Relaxed structures from a DFT study of interstitial H in amorphous In-Ga-Zn oxide (In:Ga:Zn = 2:1:3)

They can include metastable forms and reference structures, such as a clean host or a free molecule. Learned potentials proposed many of the starting structures, and made any amorphous part.

A periodic cell (Ga12HIn24O90Zn36, charge +1), relaxed in HSE06:
163
Lattice="12.6884 0 0 0 12.6884 0 0 0 12.6884" pbc="T T T"
O 4.377 5.514 0.059
Ga 6.189 5.997 0.09
Zn 8.878 10.179 0.209
O 1.478 1.846 0.334
O 7.023 0.27 0.616
In 6.073 2.375 0.55
Ga 1.216 3.65 0.587
O 12.327 12.244 0.594
O 4.219 11.926 0.711
O 12.089 3.833 0.804
O 2.208 9.451 0.764
O 12.112 9.632 0.841
Zn 8.341 4.156 0.935
O 5.625 7.836 0.908
Zn 11.066 5.487 0.99
O 8.837 8.317 1.037
O 9.62 11.591 1.295
In 0.638 7.995 1.403
In 8.837 0.933 1.507
Zn 3.9 8.406 1.473
In 6.055 11.282 1.595
O 4.436 2.426 1.746
Ga 3.488 5.5 1.663
O 7.182 5.848 1.704
O 10.859 1.472 1.766
Ga 11.333 11.099 1.805
In 0.51 0.846 1.996
O 2.23 4.233 2.005
Zn 2.962 10.899 1.981
Zn 3.875 0.68 2.074
O 7.476 2.581 2.084
O 11.695 6.866 2.126
O 2.581 7.074 2.054
Zn 7.146 8.337 2.067
O 9.757 4.454 2.152
Zn 10.245 8.223 2.34
O 4.428 9.827 2.682
O 7.341 10.169 2.76
O 2.271 12.558 2.812
In 11.108 3.128 2.953
O 4.628 5.219 3.131
O 10.644 9.934 3.219
Ga 6.345 5.839 3.336
O 12.281 11.975 3.304
O 5.392 12.593 3.272
Zn 6.63 1.452 3.434
O 0.33 2.431 3.381
Zn 4.224 3.304 3.453
O 8.301 0.402 3.602
O 0.584 8.316 3.642
Zn 1.4 4.042 3.75
Zn 9.212 5.345 3.717
In 8.888 11.055 3.817
O 9.738 7.22 4.035
O 6.555 7.626 3.97
Zn 2.228 7.225 4.07
Zn 5.02 8.88 4.294
O 11.067 4.772 4.392
In 11.872 6.77 4.387
In 12.583 10.131 4.377
O 7.505 5.129 4.597
O 1.084 5.731 4.588
O 5.571 2.514 4.68
Zn 11.625 0.533 4.753
Zn 2.133 12.438 4.832
O 10.544 2.213 4.935
O 2.669 2.98 4.882
O 1.779 10.576 5.153
O 3.67 7.666 5.254
In 8.233 7.83 5.299
In 5.299 11.985 5.252
Zn 8.915 1.053 5.412
O 10.101 12.134 5.353
O 8.394 9.85 5.592
Zn 6.842 3.679 5.65
O 4.908 10.074 5.812
O 0.597 0.687 5.851
Ga 11.098 3.713 5.875
O 3.641 0.324 5.992
O 11.508 9.413 5.991
Ga 1.311 2.381 6.081
In 4.231 2.445 6.321
O 11.867 6.575 6.531
Zn 10.099 10.589 6.512
O 6.888 12.234 6.533
O 7.914 2.292 6.567
H 9.307 5.203 6.638
Zn 0.857 5.648 6.595
In 2.962 9.618 6.556
O 0.036 3.583 6.678
O 5.216 4.312 6.764
In 4.17 6.477 6.891
O 9.884 4.543 7.066
O 8.661 7.033 7.127
O 1.371 8.248 7.319
Zn 7.47 10.538 7.254
O 2.516 5.391 7.427
O 2.473 2.287 7.528
Ga 12.469 9.129 7.518
Zn 12.574 12.685 7.626
Zn 6.837 0.982 7.819
Zn 8.699 3.252 8.044
O 0.24 10.83 7.99
O 11.039 1.069 8.132
O 5.024 1.582 8.139
O 3.832 8.299 8.095
In 10.619 6.701 8.155
O 9.267 11.03 8.182
In 3.212 0.361 8.329
O 5.7 6.35 8.34
O 3.237 10.959 8.315
Ga 5.615 4.538 8.584
O 6.851 9.305 8.638
Zn 2.33 3.929 8.688
In 7.413 7.303 8.86
Ga 2.233 7.862 8.94
O 11.367 8.528 8.887
Zn 9.573 0.151 8.996
O 7.211 3.919 9.127
O 1.185 0.211 9.151
In 4.914 9.936 9.173
In 11.75 2.595 9.317
O 7.923 1.037 9.432
Ga 1.118 11.038 9.647
O 9.834 3.337 9.677
O 4.176 4.086 9.693
O 11.879 5.557 9.715
O 9.181 6.641 9.741
O 0.944 3.163 9.808
Zn 9.558 10.198 9.82
Zn 4.812 2.231 10.035
O 2.16 6.396 10.004
O 1.411 9.107 10.071
O 5.448 11.699 10.226
O 3.354 1.074 10.458
Zn 10.181 5.037 10.513
In 7.93 2.832 10.781
O 12.223 10.874 10.793
Ga 0.596 5.869 10.879
In 11.961 8.809 10.933
O 4.403 8.913 10.899
O 9.325 11.92 10.908
In 1.363 1.404 10.954
O 11.86 1.436 11.136
Zn 3.411 5.272 11.095
In 7.173 12.359 11.197
O 6.153 1.73 11.285
O 9.853 9.106 11.319
O 2.157 11.37 11.281
O 6.911 7.097 11.354
Zn 2.75 9.443 11.546
Zn 3.993 12.177 11.474
Zn 11.129 12.336 11.584
O 1.666 4.799 11.949
In 8.917 7.317 11.859
Zn 6.004 8.835 11.911
O 0.027 7.238 12.042
O 6.869 4.207 12.285
O 9.736 5.5 12.295
O 7.003 10.415 12.39
O 9.088 2.367 12.457
Zn 11.029 2.39 12.636
Zn 0.745 10.856 12.563

A periodic cell (Ga12HIn24O90Zn36, charge +1), relaxed in r2SCAN:
163
Lattice="12.6884 0 0 0 12.6884 0 0 0 12.6884" pbc="T T T"
O 4.401 5.52 0.002
Ga 6.203 5.993 0.065
Zn 8.912 10.333 0.125
O 1.446 1.809 0.303
In 6.096 2.395 0.543
O 12.227 12.251 0.55
O 7.01 0.302 0.647
Ga 1.226 3.619 0.573
O 12.092 3.881 0.737
O 2.204 9.435 0.74
O 4.171 11.965 0.684
O 12.117 9.659 0.825
O 5.642 7.838 0.861
Zn 8.357 4.186 0.953
Zn 11.081 5.513 1.051
O 8.833 8.455 1.052
In 0.617 8.012 1.434
Zn 3.902 8.411 1.419
In 8.845 0.965 1.539
O 9.537 11.584 1.511
Ga 3.471 5.494 1.59
O 7.218 5.832 1.642
In 6.008 11.322 1.615
O 4.41 2.472 1.678
O 10.88 1.524 1.772
Ga 11.305 11.085 1.817
Zn 2.902 10.919 1.921
Zn 3.809 0.742 2.013
In 0.445 0.856 1.978
O 2.237 4.212 1.989
O 2.592 7.074 2.023
Zn 7.121 8.461 2.034
O 7.484 2.639 2.097
O 9.759 4.495 2.205
O 11.619 6.927 2.199
Zn 10.123 8.218 2.468
O 4.402 9.873 2.61
O 2.243 12.58 2.775
O 7.233 10.231 2.897
In 11.098 3.156 3.026
O 4.626 5.223 3.056
O 5.352 0.014 3.233
Ga 6.332 5.862 3.248
O 10.677 9.915 3.256
O 12.246 12.008 3.299
O 0.342 2.458 3.387
Zn 4.218 3.321 3.403
Zn 6.645 1.516 3.451
O 0.657 8.337 3.639
O 8.3 0.467 3.652
Zn 1.398 4.073 3.727
Zn 9.241 5.381 3.806
O 6.466 7.666 3.802
In 8.901 11.076 3.815
Zn 2.327 7.244 4.06
O 9.638 7.264 4.218
Zn 5.004 8.95 4.228
O 11.096 4.825 4.441
In 11.888 6.838 4.441
In 12.627 10.159 4.364
O 1.143 5.771 4.53
O 7.476 5.243 4.586
O 5.614 2.621 4.666
Zn 11.606 0.547 4.785
O 2.71 2.996 4.821
Zn 2.175 12.478 4.79
O 10.56 2.251 4.998
O 1.833 10.619 5.103
In 5.348 12.048 5.198
O 3.743 7.718 5.267
In 7.93 7.767 5.356
O 10.092 12.139 5.407
Zn 8.895 1.096 5.455
O 8.427 9.791 5.649
Zn 6.889 3.783 5.665
O 0.625 0.685 5.817
O 4.968 10.138 5.774
O 11.524 9.327 5.922
O 3.677 0.366 5.985
Ga 1.329 2.392 6.01
Ga 11.129 3.775 5.958
In 4.26 2.511 6.278
O 6.991 12.411 6.437
Zn 1.092 5.703 6.505
In 3.01 9.603 6.486
Zn 10.158 10.52 6.498
O 7.949 2.415 6.623
O 0.159 3.67 6.615
O 12.081 6.664 6.558
O 5.288 4.385 6.804
In 4.556 6.595 6.956
O 6.843 7.196 7.047
O 10.128 4.613 7.24
O 1.467 8.263 7.246
Zn 7.539 10.723 7.166
Ga 12.485 8.981 7.446
O 2.495 2.339 7.473
O 2.693 5.55 7.476
Zn 12.545 12.649 7.57
Zn 6.869 1.099 7.81
H 6.623 8.693 7.841
O 0.124 10.757 7.923
O 11.097 1.189 8.021
Zn 8.739 3.548 7.983
O 5.07 1.696 8.139
O 3.916 8.356 8.089
In 3.156 0.406 8.249
In 10.915 6.346 8.226
O 9.342 11.104 8.186
O 3.122 10.989 8.292
O 6.735 9.481 8.441
Zn 2.296 4.003 8.625
Zn 9.574 0.311 8.681
Ga 5.41 4.331 8.664
Ga 2.303 7.754 8.844
O 11.487 8.284 8.85
O 5.236 6.145 9.008
O 1.131 0.183 9.074
O 7.208 4.155 9.126
In 7.232 6.543 9.139
In 4.815 10.02 9.174
In 11.743 2.743 9.269
O 7.966 0.968 9.439
Ga 1.119 10.991 9.53
O 9.23 6.51 9.571
O 9.77 3.338 9.722
O 0.988 3.143 9.759
O 4.019 3.847 9.773
O 11.91 5.302 9.857
Zn 9.685 10.356 9.861
O 2.138 6.377 10.016
O 1.434 9.057 9.984
Zn 4.765 2.079 10.109
O 5.423 11.74 10.219
O 3.296 0.952 10.408
Zn 10.128 4.991 10.638
In 7.947 2.83 10.749
O 12.148 10.866 10.677
In 1.313 1.371 10.899
In 12.021 8.763 10.856
O 4.386 8.964 10.909
Zn 3.478 5.283 11.013
Ga 0.635 5.812 10.967
O 11.814 1.474 11.075
O 9.92 9.089 11.241
O 2.076 11.331 11.242
O 9.263 11.781 11.225
In 7.154 12.354 11.224
O 6.197 1.717 11.263
O 6.973 7.09 11.319
Zn 2.677 9.384 11.52
Zn 3.924 12.1 11.468
Zn 11.113 12.385 11.512
In 8.96 7.409 11.903
Zn 5.987 8.861 11.893
O 1.758 4.778 11.977
O 0.009 7.201 12.069
O 6.9 4.211 12.226
O 9.713 5.573 12.364
O 6.964 10.423 12.432
O 9.089 2.387 12.479
Zn 0.664 10.87 12.5
Zn 11.03 2.418 12.622

A periodic cell (Ga12HIn24O90Zn36, charge +1), relaxed in HSE06:
163
Lattice="12.6884 0 0 0 12.6884 0 0 0 12.6884" pbc="T T T"
O 4.409 5.511 0.022
Ga 6.21 5.988 0.065
Zn 8.901 10.349 0.142
O 1.43 1.815 0.29
In 6.097 2.389 0.541
O 7.015 0.299 0.639
Ga 1.211 3.617 0.587
O 12.251 12.247 0.559
O 2.207 9.405 0.7
O 4.187 11.965 0.681
O 12.083 3.875 0.763
O 5.654 7.826 0.848
O 12.138 9.682 0.918
Zn 8.352 4.169 0.964
Zn 11.065 5.507 1.067
O 8.84 8.474 1.076
In 0.618 8.023 1.442
Zn 3.902 8.403 1.384
In 8.839 0.968 1.541
O 9.557 11.609 1.489
Ga 3.481 5.495 1.607
O 7.222 5.828 1.639
In 6.01 11.329 1.611
O 4.437 2.451 1.699
O 10.867 1.516 1.787
Ga 11.312 11.111 1.842
Zn 2.92 10.902 1.88
Zn 3.821 0.723 2.019
In 0.46 0.847 1.972
O 2.247 4.213 1.977
O 2.6 7.073 2.025
Zn 7.111 8.482 2.033
O 7.473 2.622 2.089
O 9.756 4.478 2.215
O 11.621 6.93 2.201
Zn 10.146 8.248 2.489
O 4.414 9.854 2.582
O 2.243 12.561 2.758
O 7.25 10.259 2.873
In 11.107 3.149 3.02
O 4.644 5.224 3.058
Ga 6.344 5.873 3.245
O 10.651 9.953 3.283
O 12.262 12.01 3.316
O 5.354 12.683 3.251
Zn 6.636 1.501 3.446
O 0.349 2.453 3.352
Zn 4.251 3.325 3.411
O 0.646 8.329 3.644
O 8.307 0.477 3.652
Zn 1.42 4.054 3.717
Zn 9.244 5.385 3.808
O 6.479 7.673 3.799
In 8.889 11.098 3.826
Zn 2.331 7.245 4.057
O 9.638 7.266 4.227
Zn 4.988 8.947 4.217
O 11.099 4.819 4.428
In 11.904 6.813 4.42
In 12.621 10.145 4.361
O 1.162 5.761 4.515
O 7.472 5.232 4.576
O 5.618 2.605 4.686
Zn 11.609 0.541 4.787
O 2.728 2.992 4.825
Zn 2.153 12.461 4.78
O 10.59 2.261 4.996
O 1.814 10.61 5.111
In 5.314 12.055 5.217
O 3.762 7.694 5.263
In 7.939 7.791 5.342
Zn 8.918 1.133 5.445
O 10.078 12.158 5.415
O 8.408 9.806 5.635
Zn 6.868 3.792 5.67
O 4.927 10.146 5.744
O 0.625 0.696 5.832
Ga 11.168 3.782 5.947
O 11.532 9.369 5.934
O 3.651 0.378 5.986
Ga 1.358 2.382 6.009
In 4.264 2.493 6.282
O 0.217 3.7 6.539
Zn 1.092 5.687 6.475
O 12.067 6.642 6.519
In 3 9.618 6.497
Zn 10.137 10.528 6.489
O 6.936 12.408 6.457
O 7.951 2.432 6.625
O 5.234 4.403 6.802
In 4.603 6.64 6.948
O 6.862 7.21 7.025
O 1.454 8.28 7.198
Zn 7.519 10.724 7.162
O 10.205 4.553 7.283
Ga 12.499 9.026 7.447
O 2.507 2.366 7.483
O 2.62 5.717 7.611
Zn 12.558 12.666 7.594
Zn 6.868 1.113 7.813
H 6.613 8.696 7.842
O 0.128 10.781 7.949
Zn 8.756 3.547 7.998
O 11.07 1.152 8.061
O 5.058 1.7 8.141
O 3.906 8.359 8.069
In 10.935 6.354 8.192
O 9.311 11.069 8.191
In 3.152 0.416 8.267
O 3.156 11.011 8.27
O 6.704 9.485 8.434
Zn 2.273 4.015 8.639
Zn 9.55 0.251 8.729
Ga 5.405 4.349 8.656
Ga 2.305 7.614 8.737
O 11.452 8.309 8.796
O 5.273 6.163 8.974
O 1.145 0.18 9.1
O 7.197 4.146 9.12
In 7.255 6.538 9.128
In 4.796 10.018 9.179
In 11.681 2.679 9.314
O 7.958 0.989 9.45
O 9.238 6.5 9.489
Ga 1.122 10.973 9.549
O 0.92 3.133 9.723
O 9.765 3.365 9.766
O 4.014 3.866 9.762
O 11.935 5.423 9.87
O 1.409 9.016 9.899
Zn 9.617 10.288 9.859
Zn 4.753 2.084 10.113
O 2.183 6.454 10.137
O 5.43 11.734 10.224
O 3.281 0.961 10.422
Zn 10.156 5.057 10.611
O 12.174 10.829 10.717
In 7.941 2.837 10.762
In 12.027 8.732 10.779
In 1.304 1.402 10.893
O 4.398 8.991 10.915
Ga 0.65 5.865 11.002
O 11.805 1.448 11.097
Zn 3.466 5.263 11.05
O 9.935 9.039 11.229
O 2.097 11.261 11.225
O 9.252 11.765 11.182
In 7.144 12.358 11.227
O 6.191 1.73 11.268
O 7.003 7.077 11.317
Zn 2.629 9.279 11.444
Zn 3.909 12.07 11.456
Zn 11.12 12.338 11.528
Zn 5.996 8.855 11.886
O 1.724 4.74 11.96
In 8.954 7.418 11.965
O 0.025 7.257 12.087
O 6.899 4.204 12.233
O 9.726 5.593 12.355
O 6.966 10.424 12.433
O 9.079 2.381 12.485
Zn 0.668 10.836 12.506
Zn 11.023 2.404 12.644

A periodic cell (Ga12HIn24O90Zn36, charge +1), relaxed in r2SCAN:
163
Lattice="12.6884 0 0 0 12.6884 0 0 0 12.6884" pbc="T T T"
O 4.373 5.526 0.026
Ga 6.188 5.995 0.066
Zn 8.904 10.316 0.112
O 1.44 1.791 0.282
In 6.042 2.398 0.544
O 12.23 12.222 0.537
Ga 1.22 3.595 0.574
O 6.984 0.297 0.678
O 4.165 11.953 0.706
O 12.089 3.834 0.761
O 2.2 9.427 0.759
O 12.104 9.613 0.783
Zn 8.346 4.179 0.917
Zn 11.079 5.469 1.015
O 5.636 7.824 0.955
O 8.8 8.448 1.058
In 0.621 7.969 1.389
In 8.828 1.003 1.506
Zn 3.886 8.402 1.45
O 9.543 11.581 1.521
Ga 3.464 5.48 1.623
O 10.886 1.483 1.744
O 4.386 2.448 1.727
O 7.208 5.817 1.665
In 6.008 11.299 1.667
Ga 11.327 11.052 1.784
Zn 2.904 10.901 1.933
In 0.46 0.828 1.953
O 2.213 4.211 1.991
O 2.576 7.059 2.032
Zn 3.815 0.709 2.053
O 7.434 2.658 2.092
O 11.653 6.868 2.148
Zn 7.13 8.461 2.092
O 9.765 4.409 2.178
Zn 10.172 8.185 2.37
O 4.421 9.862 2.642
O 2.237 12.55 2.79
In 11.134 3.113 2.993
O 7.252 10.216 3.035
O 4.611 5.206 3.096
O 10.686 9.873 3.219
Ga 6.314 5.843 3.254
O 12.253 11.964 3.279
O 5.357 12.648 3.288
Zn 6.612 1.495 3.421
O 0.362 2.408 3.385
Zn 4.22 3.294 3.449
O 8.296 0.503 3.618
O 0.605 8.302 3.621
In 8.988 11.161 3.647
Zn 1.414 4.024 3.75
Zn 9.23 5.284 3.739
O 6.482 7.627 3.908
Zn 2.242 7.221 4.05
O 9.681 7.188 4.052
Zn 5.003 8.93 4.262
In 11.855 6.767 4.394
In 12.616 10.12 4.368
O 11.04 4.75 4.474
O 1.096 5.723 4.541
O 7.482 5.253 4.631
Zn 11.647 0.51 4.748
O 5.628 2.581 4.68
O 2.734 2.947 4.833
Zn 2.2 12.425 4.8
O 10.583 2.172 4.964
O 1.831 10.565 5.098
O 3.676 7.695 5.229
In 8.059 7.47 5.307
In 5.392 11.967 5.259
O 10.049 12.107 5.31
Zn 8.903 1.1 5.416
Zn 6.874 3.738 5.679
O 0.636 0.637 5.817
O 4.96 10.06 5.833
O 11.468 9.406 5.945
O 3.699 0.294 5.983
Ga 1.378 2.328 6.025
Ga 11.146 3.658 5.954
O 8.472 9.491 6.114
In 4.289 2.43 6.313
Zn 0.887 5.631 6.538
O 11.944 6.674 6.531
In 2.98 9.606 6.54
O 7.957 2.359 6.603
O 0.192 3.607 6.572
Zn 10.253 10.718 6.602
O 7.001 12.248 6.559
O 5.227 4.349 6.75
H 8.856 8.903 6.803
In 4.211 6.49 6.865
O 8.629 7.062 7.232
O 1.407 8.251 7.275
O 2.542 5.421 7.405
O 2.524 2.259 7.497
O 10.356 4.336 7.452
Ga 12.418 8.964 7.452
Zn 7.491 10.65 7.497
Zn 12.57 -0.001 7.606
Zn 6.895 1.045 7.845
O 0.093 10.758 7.932
O 11.132 1.246 8.024
Zn 8.745 3.49 8.017
O 5.068 1.562 8.145
In 10.558 6.451 8.094
O 3.839 8.276 8.115
In 3.227 0.329 8.309
O 3.193 10.92 8.314
O 9.389 11.188 8.255
O 5.731 6.373 8.353
Zn 2.359 3.936 8.623
Ga 5.617 4.561 8.579
Zn 9.627 0.419 8.77
O 11.411 8.28 8.846
O 6.875 9.368 8.807
Ga 2.209 7.812 8.911
In 7.416 7.335 9.007
O 1.178 0.145 9.082
In 11.71 2.98 9.142
O 7.174 3.836 9.084
In 4.869 9.902 9.215
O 7.951 0.888 9.495
Ga 1.039 10.986 9.567
O 0.986 3.173 9.714
O 4.176 4.086 9.672
O 9.726 3.285 9.821
O 11.835 5.266 9.804
O 9.194 6.569 9.81
Zn 9.744 10.432 9.933
Zn 4.774 2.229 10.028
O 2.102 6.353 9.985
O 1.371 9.077 10.045
O 5.364 11.678 10.269
O 3.306 1.071 10.431
Zn 10.071 4.985 10.649
O 12.075 10.857 10.675
In 1.272 1.414 10.85
In 7.9 2.776 10.778
Ga 0.571 5.753 10.894
In 11.948 8.719 10.86
O 4.354 8.852 10.943
O 11.801 1.502 11.023
Zn 3.406 5.266 11.063
O 2.06 11.345 11.248
O 6.113 1.696 11.276
O 6.898 7.144 11.348
O 9.873 9.103 11.284
O 9.242 11.802 11.316
In 7.098 12.326 11.252
Zn 2.698 9.438 11.537
Zn 3.893 12.194 11.489
Zn 11.104 12.436 11.519
O 1.706 4.742 11.946
In 8.916 7.372 11.905
O 12.667 7.146 12.032
Zn 5.955 8.858 11.959
O 6.85 4.208 12.235
O 9.661 5.53 12.411
O 9.069 2.38 12.502
O 6.928 10.414 12.523
Zn 0.651 10.842 12.482
Zn 11.021 2.409 12.578

A periodic cell (Ga12HIn24O90Zn36, charge +1), relaxed in HSE06:
163
Lattice="12.6884 0 0 0 12.6884 0 0 0 12.6884" pbc="T T T"
O 4.375 5.532 0.024
Ga 6.189 5.995 0.063
Zn 8.9 10.318 0.13
O 1.435 1.8 0.281
In 6.047 2.408 0.538
Ga 1.218 3.603 0.569
O 12.25 12.225 0.563
O 6.991 0.295 0.678
O 4.185 11.946 0.715
O 12.093 3.836 0.76
O 2.193 9.421 0.756
O 12.106 9.622 0.847
Zn 8.348 4.18 0.906
O 5.639 7.819 0.949
Zn 11.068 5.461 1.016
O 8.816 8.445 1.048
In 0.62 7.976 1.394
In 8.822 1.018 1.501
Zn 3.889 8.395 1.45
O 9.562 11.597 1.516
Ga 3.468 5.485 1.619
O 4.419 2.427 1.744
O 7.208 5.817 1.657
In 6.017 11.301 1.667
O 10.871 1.483 1.752
Ga 11.339 11.069 1.812
Zn 2.927 10.893 1.93
In 0.477 0.827 1.958
O 2.229 4.207 1.976
O 2.574 7.058 2.027
Zn 3.834 0.691 2.064
O 7.431 2.653 2.075
O 11.664 6.866 2.137
Zn 7.139 8.465 2.076
O 9.77 4.39 2.171
Zn 10.199 8.209 2.365
O 4.43 9.845 2.639
O 2.24 12.542 2.785
In 11.131 3.101 2.997
O 7.275 10.227 3.004
O 4.623 5.213 3.082
Ga 6.323 5.85 3.246
O 10.67 9.896 3.242
O 12.267 11.961 3.3
O 5.369 12.626 3.302
Zn 6.598 1.494 3.404
O 0.358 2.407 3.358
Zn 4.23 3.306 3.45
O 8.297 0.521 3.602
O 0.594 8.3 3.623
In 8.984 11.192 3.62
Zn 1.423 4.015 3.734
Zn 9.238 5.281 3.724
O 6.503 7.629 3.903
O 9.695 7.183 4.037
Zn 2.241 7.22 4.051
Zn 5.004 8.913 4.265
In 11.866 6.743 4.373
In 12.614 10.107 4.374
O 11.045 4.739 4.454
O 1.1 5.717 4.522
O 7.487 5.253 4.618
O 5.62 2.574 4.684
Zn 11.637 0.503 4.76
O 2.73 2.943 4.833
Zn 2.178 12.413 4.803
O 10.594 2.181 4.969
O 1.816 10.556 5.123
O 3.684 7.673 5.238
In 8.083 7.466 5.279
In 5.365 11.97 5.271
O 10.021 12.111 5.302
Zn 8.907 1.126 5.395
Zn 6.856 3.743 5.675
O 0.626 0.643 5.83
O 4.944 10.063 5.81
O 3.686 0.304 5.972
Ga 1.377 2.327 6.024
Ga 11.146 3.676 5.956
O 11.487 9.442 5.967
O 8.458 9.471 6.132
In 4.28 2.423 6.308
O 0.196 3.614 6.536
Zn 0.884 5.616 6.518
O 11.937 6.659 6.496
In 2.99 9.612 6.548
O 7.952 2.362 6.597
Zn 10.187 10.691 6.568
O 6.951 12.241 6.575
O 5.209 4.336 6.753
H 8.78 8.856 6.828
In 4.194 6.493 6.885
O 8.619 7.087 7.211
O 1.409 8.279 7.279
O 10.317 4.375 7.415
O 2.528 5.437 7.424
O 2.522 2.253 7.491
Ga 12.434 9.01 7.468
Zn 7.467 10.643 7.489
Zn 12.587 0.017 7.634
Zn 6.888 1.054 7.845
Zn 8.746 3.487 8.015
In 10.55 6.465 8.048
O 0.093 10.778 7.984
O 11.135 1.246 8.07
O 5.053 1.563 8.14
O 3.837 8.278 8.121
In 3.23 0.335 8.316
O 5.74 6.359 8.332
O 3.264 10.94 8.283
O 9.365 11.175 8.253
Zn 2.355 3.925 8.62
Ga 5.612 4.55 8.573
Zn 9.618 0.393 8.774
O 11.431 8.261 8.826
O 6.866 9.353 8.809
Ga 2.205 7.821 8.906
In 7.408 7.328 8.986
O 1.2 0.141 9.109
O 7.164 3.824 9.084
In 11.701 2.937 9.228
In 4.874 9.909 9.226
O 7.949 0.898 9.498
Ga 1.025 10.996 9.614
O 0.985 3.14 9.71
O 4.176 4.085 9.671
O 9.722 3.305 9.821
O 11.851 5.253 9.815
O 9.191 6.594 9.775
Zn 9.646 10.406 9.934
Zn 4.778 2.224 10.03
O 2.101 6.377 9.997
O 1.372 9.086 10.037
O 5.392 11.668 10.291
O 3.313 1.065 10.437
Zn 10.074 5.024 10.619
O 12.102 10.84 10.733
In 7.902 2.777 10.773
In 11.938 8.716 10.823
In 1.29 1.414 10.864
Ga 0.571 5.777 10.898
O 4.362 8.875 10.945
O 11.81 1.487 11.047
Zn 3.4 5.27 11.062
O 6.122 1.705 11.284
O 6.909 7.14 11.349
O 9.876 9.087 11.268
O 2.072 11.334 11.266
O 9.234 11.797 11.306
In 7.101 12.339 11.268
Zn 2.689 9.42 11.531
Zn 3.903 12.182 11.49
Zn 11.111 12.41 11.544
O 1.695 4.748 11.938
In 8.912 7.375 11.9
O 12.675 7.185 12.017
Zn 5.963 8.854 11.959
O 6.848 4.208 12.234
O 9.667 5.55 12.393
O 9.066 2.375 12.49
O 6.932 10.413 12.535
Zn 0.653 10.824 12.509
Zn 11.023 2.405 12.598

A periodic cell (Ga12HIn24O90Zn36, charge -1), relaxed in r2SCAN:
163
Lattice="12.6884 0 0 0 12.6884 0 0 0 12.6884" pbc="T T T"
O 4.385 5.498 0.06
Ga 6.206 5.956 0.118
Zn 8.92 10.28 0.126
O 1.455 1.8 0.289
O 12.235 12.237 0.522
O 7.006 0.28 0.646
In 6.068 2.348 0.565
Ga 1.216 3.603 0.587
O 12.081 3.828 0.744
O 2.245 9.416 0.713
O 4.173 11.994 0.679
O 12.185 9.658 0.862
Zn 8.35 4.166 0.962
Zn 11.058 5.465 1.012
O 5.62 7.824 0.973
O 8.803 8.405 1.038
In 0.649 7.976 1.378
In 8.848 0.943 1.534
Zn 3.891 8.416 1.456
O 9.545 11.559 1.499
In 5.999 11.295 1.611
O 4.397 2.48 1.728
Ga 3.487 5.482 1.661
O 7.189 5.796 1.723
O 10.896 1.484 1.774
Ga 11.328 11.078 1.794
Zn 2.9 10.924 1.886
Zn 3.813 0.738 2.043
In 0.446 0.835 1.954
O 2.214 4.225 1.997
O 2.589 7.063 2.044
O 7.471 2.61 2.112
O 11.688 6.861 2.125
Zn 7.142 8.423 2.071
O 9.764 4.44 2.209
Zn 10.209 8.195 2.318
O 4.39 9.894 2.63
O 2.24 12.563 2.778
O 7.225 10.209 2.893
In 11.114 3.119 3.021
O 4.621 5.224 3.146
O 5.362 0.006 3.231
O 10.679 9.883 3.215
Ga 6.338 5.868 3.34
O 12.256 11.986 3.288
O 0.364 2.43 3.373
Zn 6.671 1.486 3.469
Zn 4.267 3.298 3.468
O 8.328 0.448 3.644
O 0.618 8.308 3.629
Zn 1.422 4.029 3.756
Zn 9.215 5.324 3.793
In 8.922 11.072 3.772
O 9.724 7.217 4.022
O 6.546 7.658 3.959
Zn 2.263 7.238 4.059
Zn 5.057 8.966 4.232
In 11.873 6.775 4.385
In 12.567 10.118 4.364
O 11.046 4.766 4.477
O 1.12 5.735 4.535
O 7.488 5.181 4.628
O 5.639 2.557 4.714
Zn 11.648 0.517 4.787
O 2.752 2.977 4.844
Zn 2.155 12.43 4.795
O 10.584 2.196 4.985
O 1.764 10.585 5.113
O 3.717 7.711 5.216
In 5.327 12.071 5.21
In 8.23 7.861 5.306
O 10.132 12.131 5.401
Zn 8.918 1.042 5.475
O 8.433 9.901 5.556
Zn 6.914 3.725 5.704
O 4.844 10.172 5.719
O 0.641 0.665 5.846
O 11.451 9.351 5.944
O 3.639 0.354 5.985
Ga 1.399 2.344 6.042
Ga 11.154 3.687 5.967
In 4.299 2.491 6.348
O 6.984 12.399 6.428
Zn 0.919 5.642 6.53
O 11.94 6.605 6.513
In 2.948 9.593 6.502
O 7.989 2.365 6.624
O 0.21 3.627 6.557
Zn 10.109 10.566 6.558
O 5.265 4.384 6.786
In 4.297 6.521 6.863
Zn 7.448 10.661 7.134
O 8.694 7.167 7.155
O 1.373 8.229 7.224
O 2.581 5.479 7.409
O 2.538 2.324 7.52
O 10.363 4.322 7.479
Ga 12.413 8.996 7.46
Zn 12.538 12.661 7.629
Zn 6.913 1.064 7.853
O 0.142 10.754 7.937
O 11.092 1.173 8.106
O 5.068 1.554 8.14
Zn 8.763 3.459 8.056
In 10.544 6.462 8.062
O 3.794 8.262 8.075
O 6.525 9.319 8.069
O 9.269 11.048 8.231
In 3.22 0.361 8.293
O 3.12 10.932 8.316
O 5.818 6.427 8.372
Ga 5.679 4.633 8.623
Zn 2.356 4.003 8.651
Zn 9.62 0.208 8.821
Ga 2.188 7.74 8.847
O 11.453 8.249 8.844
In 7.486 7.572 8.853
O 1.197 0.163 9.076
O 7.152 3.742 9.1
In 4.857 9.91 9.126
In 11.697 2.92 9.196
O 7.958 0.869 9.496
Ga 1.182 10.973 9.526
O 0.99 3.158 9.711
O 4.208 4.126 9.68
O 9.17 6.531 9.741
O 11.848 5.242 9.837
O 9.725 3.273 9.856
Zn 9.253 10.126 9.92
Zn 4.799 2.259 10.011
O 2.102 6.305 9.967
O 1.443 9.041 10.001
H 7.943 9.026 10.048
O 5.395 11.664 10.203
O 3.328 1.095 10.422
Zn 10.067 5 10.632
O 12.274 10.868 10.715
In 7.914 2.741 10.811
In 12.015 8.766 10.818
In 1.292 1.408 10.856
Ga 0.57 5.758 10.914
O 4.431 8.854 10.876
O 11.815 1.461 11.033
Zn 3.419 5.263 11.094
O 2.171 11.318 11.23
O 9.25 11.723 11.192
In 7.117 12.308 11.219
O 6.103 1.675 11.276
O 6.898 7.05 11.44
O 10.032 9.079 11.396
Zn 3.952 12.197 11.444
Zn 11.123 12.331 11.419
Zn 2.763 9.4 11.495
In 8.922 7.376 11.821
Zn 6.008 8.791 11.938
O 1.712 4.74 11.954
O 0.048 7.191 12.021
O 6.87 4.152 12.289
O 9.653 5.532 12.401
O 9.085 2.322 12.523
O 6.942 10.403 12.466
Zn 0.705 10.872 12.473
Zn 11.033 2.359 12.589
